Relaxed structures: I41/amd Sn(100) on Fd-3m MgCu2(111)

7 cells of Sn(100) on 6 of MgCu2(111), with [012] along [1-21]; the film is strained by +0.9% and −4.7% in the plane and +2.1% along its normal. The learned potential PET-MAD placed the film on the substrate, for up to three pairs of terminations. DFT then relaxed up to 6 Å on each side of the interface, with the rest of the substrate held and the rest of the film rigid, and the same atoms of each slab alone.

The interface (Cu72Mg36Sn56), relaxed in r2SCAN+rVV10:
164
Lattice="0 8.4994 0 -14.7214 0 0 0 0 34.56" pbc="T T F"
Mg -9.817 0 6.505
Mg -4.91 0 6.505
Mg -0.003 0 6.505
Mg -12.271 4.249 6.505
Mg -7.364 4.249 6.505
Mg -2.457 4.249 6.505
Cu -9.815 2.834 6.921
Cu -4.908 2.834 6.921
Cu -0.001 2.834 6.921
Cu -12.269 7.084 6.921
Cu -7.362 7.084 6.921
Cu -2.455 7.084 6.921
Mg -12.27 1.415 7.436
Mg -7.362 1.415 7.436
Mg -2.455 1.415 7.436
Mg -9.816 5.665 7.436
Mg -4.909 5.665 7.436
Mg -0.002 5.665 7.436
Cu -9.816 1.418 8.914
Cu -4.909 1.418 8.914
Cu -0.002 1.418 8.914
Cu -13.497 3.542 8.915
Cu -11.043 3.538 8.913
Cu -8.59 3.542 8.915
Cu -6.136 3.538 8.913
Cu -3.683 3.542 8.915
Cu -1.228 3.538 8.913
Cu -12.27 5.667 8.914
Cu -7.362 5.667 8.914
Cu -2.455 5.667 8.914
Cu -13.496 7.788 8.913
Cu -11.043 7.792 8.915
Cu -8.589 7.788 8.913
Cu -6.136 7.792 8.915
Cu -3.682 7.788 8.913
Cu -1.229 7.792 8.915
Mg -12.268 1.416 10.431
Mg -7.361 1.416 10.431
Mg -2.454 1.416 10.431
Mg -9.815 5.665 10.431
Mg -4.908 5.665 10.431
Mg -0.001 5.665 10.431
Cu -9.815 -0.001 10.903
Cu -4.908 -0.001 10.903
Cu -0.001 -0.001 10.903
Cu -12.269 4.249 10.903
Cu -7.362 4.249 10.903
Cu -2.454 4.249 10.903
Mg -9.814 2.833 11.386
Mg -4.907 2.833 11.386
Mg 0 2.833 11.386
Mg -12.268 7.083 11.386
Mg -7.361 7.083 11.386
Mg -2.454 7.083 11.386
Cu -13.502 0.712 12.881
Cu -11.039 0.716 12.883
Cu -8.588 0.712 12.915
Cu -6.137 0.717 12.918
Cu -3.685 0.71 12.896
Cu -1.223 0.7 12.886
Cu -12.273 2.849 12.875
Cu -7.366 2.842 12.922
Cu -2.443 2.832 12.898
Cu -13.489 4.966 12.929
Cu -11.042 4.958 12.902
Cu -8.581 4.954 12.891
Cu -6.137 4.962 12.883
Cu -3.676 4.963 12.892
Cu -1.224 4.961 12.926
Cu -14.718 7.086 12.923
Cu -9.807 7.082 12.902
Cu -4.91 7.1 12.885
Mg -14.698 2.837 14.408
Mg -4.915 2.819 14.364
Mg -9.813 2.853 14.408
Mg -12.277 7.07 14.372
Mg -7.343 7.07 14.413
Mg -2.448 7.087 14.417
Cu -12.285 1.452 14.82
Cu -4.928 5.699 14.84
Cu -7.383 1.421 14.933
Cu -2.43 1.363 14.862
Cu -9.789 5.622 14.876
Cu -0.003 5.664 14.951
Mg -9.783 0.001 15.396
Mg -2.416 4.245 15.409
Mg -7.378 4.228 15.53
Mg -12.276 4.27 15.548
Mg -4.907 8.491 15.527
Mg -0.013 8.492 15.503
Cu -11.037 2.124 16.739
Cu -3.659 2.164 16.744
Cu -4.866 4.208 16.681
Cu -12.22 8.496 16.673
Cu -13.506 2.091 16.836
Cu -1.206 2.146 16.817
Cu -3.66 6.328 16.778
Cu -11.012 6.445 16.763
Cu -8.562 6.385 16.836
Cu -2.48 0.002 16.939
Cu -6.08 2.122 16.867
Cu -6.129 6.325 16.872
Cu -13.44 6.41 16.908
Cu -1.248 6.383 16.931
Cu -7.35 8.488 16.913
Cu -8.624 2.099 16.963
Cu -14.716 4.257 16.99
Cu -9.844 4.259 16.954
Sn -2.298 3.868 18.657
Sn -9.575 8.2 18.666
Sn -0.931 0.781 19.081
Sn -4.266 1.287 19.091
Sn -8.354 5.006 19.114
Sn -11.561 5.585 19.134
Sn -12.752 0.1 19.175
Sn -10.363 2.641 19.197
Sn -13.473 3.236 19.2
Sn -5.302 4.643 19.176
Sn -2.951 6.963 19.204
Sn -6.315 7.552 19.22
Sn -7.225 2.09 19.278
Sn -14.685 6.107 19.286
Sn -9.491 8.035 22.047
Sn -4.052 1.5 22.147
Sn -2.016 3.903 22.053
Sn -12.482 0.273 22.181
Sn -1.076 0.737 22.154
Sn -7.382 1.916 22.229
Sn -10.374 2.714 22.196
Sn -13.72 3.135 22.191
Sn -5.269 4.372 22.186
Sn -8.308 5.153 22.171
Sn -11.552 5.587 22.189
Sn -14.581 6.333 22.238
Sn -3.163 6.799 22.201
Sn -6.187 7.542 22.217
Sn -12.647 0.097 25.206
Sn -0.905 0.899 25.213
Sn -4.235 1.311 25.206
Sn -7.214 2.113 25.213
Sn -10.544 2.525 25.206
Sn -13.523 3.327 25.213
Sn -2.132 3.739 25.206
Sn -5.111 4.542 25.213
Sn -8.441 4.953 25.206
Sn -11.42 5.756 25.213
Sn -0.029 6.168 25.206
Sn -3.008 6.97 25.213
Sn -6.338 7.382 25.206
Sn -9.317 8.184 25.213
Sn -12.499 0.278 28.189
Sn -1.06 0.733 28.195
Sn -4.087 1.492 28.189
Sn -7.369 1.948 28.195
Sn -10.396 2.706 28.189
Sn -13.678 3.162 28.195
Sn -1.984 3.92 28.189
Sn -5.266 4.376 28.195
Sn -8.293 5.134 28.189
Sn -11.575 5.59 28.195
Sn -14.602 6.348 28.189
Sn -3.163 6.804 28.195
Sn -6.19 7.563 28.189
Sn -9.472 8.019 28.195

The strained slab of I41/amd Sn(100) alone (Sn56), relaxed in r2SCAN+rVV10:
56
Lattice="0 8.4994 0 -14.7214 0 0 0 0 22.4" pbc="T T F"
Sn -12.538 0.226 6.683
Sn -0.975 0.827 6.689
Sn -4.127 1.439 6.685
Sn -7.284 2.04 6.689
Sn -10.435 2.653 6.686
Sn -13.591 3.255 6.689
Sn -2.021 3.868 6.686
Sn -5.178 4.467 6.689
Sn -8.332 5.081 6.685
Sn -11.488 5.683 6.689
Sn -14.64 6.296 6.684
Sn -3.077 6.896 6.69
Sn -6.228 7.509 6.683
Sn -9.386 8.111 6.691
Sn -12.507 0.252 9.664
Sn -1.009 0.798 9.669
Sn -4.095 1.466 9.665
Sn -7.317 2.012 9.669
Sn -10.404 2.68 9.666
Sn -13.625 3.227 9.669
Sn -1.991 3.894 9.666
Sn -5.214 4.439 9.669
Sn -8.301 5.109 9.665
Sn -11.524 5.654 9.669
Sn -14.61 6.323 9.665
Sn -3.111 6.869 9.669
Sn -6.198 7.536 9.664
Sn -9.42 8.083 9.67
Sn -12.627 0.122 12.683
Sn -0.885 0.925 12.69
Sn -4.215 1.336 12.683
Sn -7.194 2.139 12.69
Sn -10.524 2.55 12.683
Sn -13.503 3.353 12.69
Sn -2.112 3.765 12.683
Sn -5.091 4.567 12.69
Sn -8.421 4.979 12.683
Sn -11.4 5.781 12.69
Sn -0.009 6.193 12.683
Sn -2.988 6.996 12.69
Sn -6.318 7.407 12.683
Sn -9.297 8.21 12.69
Sn -12.479 0.303 15.666
Sn -1.04 0.759 15.672
Sn -4.067 1.517 15.666
Sn -7.349 1.973 15.672
Sn -10.376 2.732 15.666
Sn -13.658 3.187 15.672
Sn -1.963 3.946 15.666
Sn -5.246 4.402 15.672
Sn -8.273 5.16 15.666
Sn -11.555 5.616 15.672
Sn -14.582 6.374 15.666
Sn -3.143 6.83 15.672
Sn -6.17 7.588 15.666
Sn -9.452 8.044 15.672

The interface (Cu72Mg36Sn56), relaxed in r2SCAN+rVV10:
164
Lattice="0 8.4994 0 -14.7214 0 0 0 0 34.56" pbc="T T F"
Cu -12.27 0.022 6.574
Cu -7.363 0.022 6.574
Cu -2.456 0.022 6.574
Cu -13.479 2.114 6.575
Cu -11.06 2.115 6.575
Cu -8.572 2.114 6.575
Cu -6.153 2.115 6.575
Cu -3.665 2.114 6.575
Cu -1.246 2.115 6.575
Cu -9.817 4.271 6.574
Cu -4.91 4.271 6.574
Cu -0.003 4.271 6.574
Cu -13.514 6.364 6.575
Cu -11.025 6.364 6.575
Cu -8.607 6.364 6.575
Cu -6.118 6.364 6.575
Cu -3.7 6.364 6.575
Cu -1.211 6.364 6.575
Mg -12.269 4.248 7.865
Mg -7.362 4.248 7.865
Mg -2.455 4.248 7.865
Mg -9.815 8.498 7.865
Mg -4.908 8.498 7.865
Mg -0.001 8.498 7.865
Cu -9.815 2.834 8.488
Cu -4.908 2.834 8.488
Cu -0.001 2.834 8.488
Cu -12.268 7.084 8.488
Cu -7.361 7.084 8.488
Cu -2.454 7.084 8.488
Mg -12.268 1.415 8.989
Mg -7.361 1.415 8.989
Mg -2.453 1.415 8.989
Mg -9.814 5.664 8.989
Mg -4.907 5.664 8.989
Mg 0 5.664 8.989
Cu -9.814 1.415 10.457
Cu -4.907 1.415 10.457
Cu 0.001 1.415 10.457
Cu -13.491 3.544 10.456
Cu -11.043 3.543 10.457
Cu -8.584 3.544 10.456
Cu -6.136 3.543 10.457
Cu -3.677 3.544 10.456
Cu -1.228 3.543 10.457
Cu -12.267 5.664 10.457
Cu -7.36 5.664 10.457
Cu -2.453 5.664 10.457
Cu -13.496 7.793 10.457
Cu -11.037 7.794 10.456
Cu -8.589 7.793 10.457
Cu -6.13 7.794 10.456
Cu -3.682 7.793 10.457
Cu -1.223 7.794 10.456
Mg -12.267 1.418 11.968
Mg -7.359 1.418 11.968
Mg -2.455 1.419 11.968
Mg -14.72 5.667 11.967
Mg -9.815 5.667 11.967
Mg -4.906 5.667 11.967
Cu -9.814 0.001 12.469
Cu -4.905 0 12.453
Cu -0.001 0.003 12.457
Cu -12.266 4.248 12.454
Cu -2.452 4.248 12.469
Cu -7.361 4.252 12.457
Mg -14.719 2.838 12.934
Mg -9.818 2.829 12.932
Mg -4.904 2.833 12.933
Mg -12.265 7.082 12.931
Mg -7.359 7.088 12.932
Mg -2.458 7.079 12.928
Cu -13.478 0.703 14.444
Cu -6.14 0.713 14.447
Cu -1.234 0.722 14.444
Cu -7.371 2.821 14.441
Cu -13.501 4.962 14.449
Cu -11.032 4.962 14.45
Cu -8.594 4.971 14.446
Cu -6.118 4.954 14.443
Cu -4.907 7.073 14.448
Cu -0.011 7.069 14.438
Cu -11.055 0.703 14.473
Cu -8.581 0.72 14.47
Cu -3.672 0.714 14.451
Cu -12.267 2.822 14.451
Cu -2.442 2.821 14.475
Cu -3.694 4.953 14.47
Cu -1.219 4.97 14.47
Cu -9.803 7.07 14.469
Mg -14.713 2.83 15.868
Mg -9.818 2.833 15.867
Mg -4.908 2.836 15.873
Mg -12.269 7.083 15.869
Mg -7.354 7.081 15.864
Mg -2.46 7.087 15.86
Cu -7.345 1.438 16.545
Cu -14.703 5.689 16.547
Cu -4.92 5.685 16.55
Cu -12.284 1.433 16.554
Cu -2.453 1.406 16.554
Cu -9.815 5.657 16.55
Mg -9.806 0.001 16.725
Mg -4.912 0.008 16.723
Mg -12.265 4.258 16.725
Mg -7.369 4.253 16.687
Mg -2.442 4.259 16.722
Mg -0.008 8.496 16.681
Sn -14.14 1.834 18.882
Sn -6.093 2.804 18.892
Sn -9.296 3.831 18.89
Sn -6.765 6.1 18.884
Sn -13.442 7.061 18.895
Sn -1.94 8.075 18.879
Sn -7.924 0.414 18.966
Sn -11.086 1.407 18.977
Sn -3.066 2.439 18.962
Sn -0.559 4.67 18.971
Sn -3.737 5.651 18.978
Sn -10.435 6.67 18.964
Sn -12.289 4.213 19.526
Sn -4.904 8.491 19.524
Sn -8.026 0.679 22.029
Sn -11.283 1.154 22.047
Sn -14.321 1.875 22.04
Sn -2.87 2.378 22.037
Sn -9.17 3.589 22.047
Sn -0.753 4.783 22.034
Sn -3.767 5.505 22.048
Sn -7.078 5.967 22.016
Sn -10.092 6.78 22.024
Sn -13.434 7.249 22.042
Sn -1.721 7.973 22.026
Sn -5.921 3.088 22.05
Sn -12.168 4.404 22.29
Sn -5.029 8.374 22.293
Sn -4.83 0.094 25.121
Sn -8.16 0.505 25.114
Sn -11.139 1.308 25.121
Sn -14.469 1.72 25.114
Sn -2.727 2.522 25.121
Sn -6.056 2.934 25.114
Sn -9.036 3.736 25.121
Sn -12.366 4.148 25.114
Sn -0.624 4.951 25.121
Sn -3.954 5.362 25.114
Sn -6.933 6.165 25.121
Sn -10.263 6.576 25.114
Sn -13.242 7.379 25.121
Sn -1.85 7.791 25.114
Sn -8.011 0.686 28.097
Sn -11.294 1.142 28.103
Sn -14.321 1.901 28.097
Sn -2.882 2.357 28.103
Sn -5.908 3.115 28.097
Sn -9.191 3.571 28.103
Sn -12.217 4.329 28.097
Sn -0.779 4.785 28.103
Sn -3.805 5.543 28.097
Sn -7.088 5.999 28.103
Sn -10.114 6.757 28.097
Sn -13.397 7.213 28.103
Sn -1.702 7.972 28.097
Sn -4.985 8.428 28.103

The interface (Cu72Mg36Sn56), relaxed in r2SCAN+rVV10:
164
Lattice="0 8.4994 0 -14.7214 0 0 0 0 35.84" pbc="T T F"
Cu -9.814 2.834 6.781
Cu -4.907 2.834 6.781
Cu 0 2.834 6.781
Cu -12.268 7.084 6.781
Cu -7.361 7.084 6.781
Cu -2.454 7.084 6.781
Mg -12.269 1.415 7.259
Mg -7.362 1.415 7.259
Mg -2.454 1.415 7.259
Mg -9.815 5.664 7.259
Mg -4.908 5.664 7.259
Mg -0.001 5.664 7.259
Cu -9.82 1.416 8.703
Cu -4.913 1.416 8.703
Cu -0.006 1.416 8.703
Cu -13.495 3.541 8.706
Cu -11.043 3.545 8.702
Cu -8.588 3.541 8.706
Cu -6.136 3.545 8.702
Cu -3.681 3.541 8.706
Cu -1.229 3.545 8.702
Cu -12.274 5.666 8.703
Cu -7.367 5.666 8.703
Cu -2.459 5.666 8.703
Cu -13.497 7.794 8.702
Cu -11.041 7.791 8.706
Cu -8.59 7.794 8.702
Cu -6.134 7.791 8.706
Cu -3.683 7.794 8.702
Cu -1.227 7.791 8.706
Mg -12.268 1.413 10.223
Mg -7.361 1.413 10.223
Mg -2.454 1.413 10.223
Mg -9.815 5.663 10.223
Mg -4.908 5.663 10.223
Mg 0 5.663 10.223
Cu -9.815 0.001 10.681
Cu -4.907 0.001 10.681
Cu 0 0.001 10.681
Cu -12.268 4.25 10.681
Cu -7.361 4.25 10.681
Cu -2.454 4.25 10.681
Mg -9.813 2.83 11.196
Mg -4.906 2.83 11.196
Mg 0.001 2.83 11.196
Mg -12.267 7.079 11.196
Mg -7.36 7.079 11.196
Mg -2.453 7.079 11.196
Cu -13.499 0.709 12.667
Cu -11.043 0.714 12.688
Cu -8.585 0.712 12.699
Cu -6.14 0.71 12.704
Cu -3.692 0.712 12.699
Cu -1.237 0.71 12.684
Cu -12.27 2.834 12.678
Cu -7.363 2.831 12.691
Cu -2.465 2.831 12.691
Cu -13.504 4.958 12.676
Cu -11.046 4.962 12.68
Cu -8.589 4.962 12.686
Cu -6.138 4.959 12.681
Cu -3.69 4.96 12.686
Cu -1.233 4.959 12.682
Cu -9.814 7.086 12.687
Cu -4.914 7.087 12.687
Cu -0.01 7.083 12.672
Mg -9.816 2.833 14.181
Mg -4.92 2.828 14.2
Mg -0.015 2.837 14.163
Mg -12.277 7.092 14.16
Mg -7.364 7.099 14.186
Mg -2.475 7.098 14.172
Cu -12.294 1.422 14.677
Cu -7.354 1.432 14.74
Cu -2.471 1.413 14.71
Cu -9.828 5.664 14.682
Cu -4.925 5.678 14.688
Cu -0.012 5.676 14.682
Mg -0.015 0.004 15.117
Mg -7.368 4.243 15.12
Mg -12.284 4.257 15.143
Mg -2.468 4.253 15.143
Mg -9.816 0.009 15.171
Mg -4.926 0.009 15.201
Cu -12.282 0.005 16.645
Cu -11.07 2.142 16.649
Cu -9.851 4.254 16.647
Cu -4.916 4.262 16.648
Cu -13.51 6.397 16.643
Cu -11.062 6.39 16.647
Cu -1.256 6.391 16.65
Cu -2.478 0.01 16.709
Cu -13.521 2.134 16.651
Cu -8.619 2.131 16.735
Cu -1.239 2.14 16.661
Cu -3.695 2.151 16.717
Cu -0.01 4.256 16.65
Cu -8.6 6.391 16.651
Cu -6.16 6.395 16.674
Cu -3.699 6.39 16.67
Cu -7.373 0.007 16.751
Cu -6.146 2.149 16.803
Mg -7.435 4.277 17.992
Mg -2.396 4.268 18.037
Mg -0.04 8.488 18.004
Mg -4.86 0.041 18.123
Mg -12.336 4.29 18.055
Mg -9.893 8.482 18.085
Sn -14.71 2.732 19.004
Sn -9.915 2.93 19.007
Sn -2.375 7.025 19.04
Sn -12.396 7.113 18.999
Sn -4.916 3.265 19.116
Sn -7.435 6.935 19.076
Sn -7.356 1.353 19.312
Sn -2.677 1.564 19.846
Sn -12.138 1.433 20.151
Sn -10.067 5.806 20.16
Sn -14.685 5.344 20.316
Sn -4.802 6.316 20.516
Sn -7.458 3.95 21.133
Sn -0.149 8.425 21.189
Sn -12.306 4.1 22.362
Sn -2.79 2.136 22.918
Sn -5.008 8.23 22.932
Sn -8.196 0.459 23.021
Sn -11.322 0.86 23.064
Sn -0.921 4.646 23.126
Sn -3.941 5.076 23.134
Sn -10.176 6.497 23.129
Sn -5.857 2.61 23.216
Sn -9.499 3.329 23.241
Sn -7.093 6.05 23.241
Sn -14.252 1.944 23.303
Sn -13.303 6.823 23.264
Sn -2.086 7.605 23.253
Sn -8.263 0.254 26.158
Sn -11.242 1.057 26.165
Sn -14.572 1.468 26.158
Sn -2.83 2.271 26.165
Sn -6.16 2.683 26.158
Sn -9.139 3.485 26.165
Sn -12.469 3.897 26.158
Sn -0.727 4.699 26.165
Sn -4.057 5.111 26.158
Sn -7.036 5.914 26.165
Sn -10.366 6.325 26.158
Sn -13.345 7.128 26.165
Sn -1.954 7.539 26.158
Sn -4.933 8.342 26.165
Sn -8.115 0.435 29.141
Sn -11.397 0.891 29.147
Sn -14.424 1.649 29.141
Sn -2.985 2.105 29.147
Sn -6.012 2.864 29.141
Sn -9.294 3.32 29.147
Sn -12.321 4.078 29.141
Sn -0.882 4.534 29.147
Sn -3.908 5.292 29.141
Sn -7.191 5.748 29.147
Sn -10.218 6.506 29.141
Sn -13.5 6.962 29.147
Sn -1.806 7.721 29.141
Sn -5.088 8.176 29.147
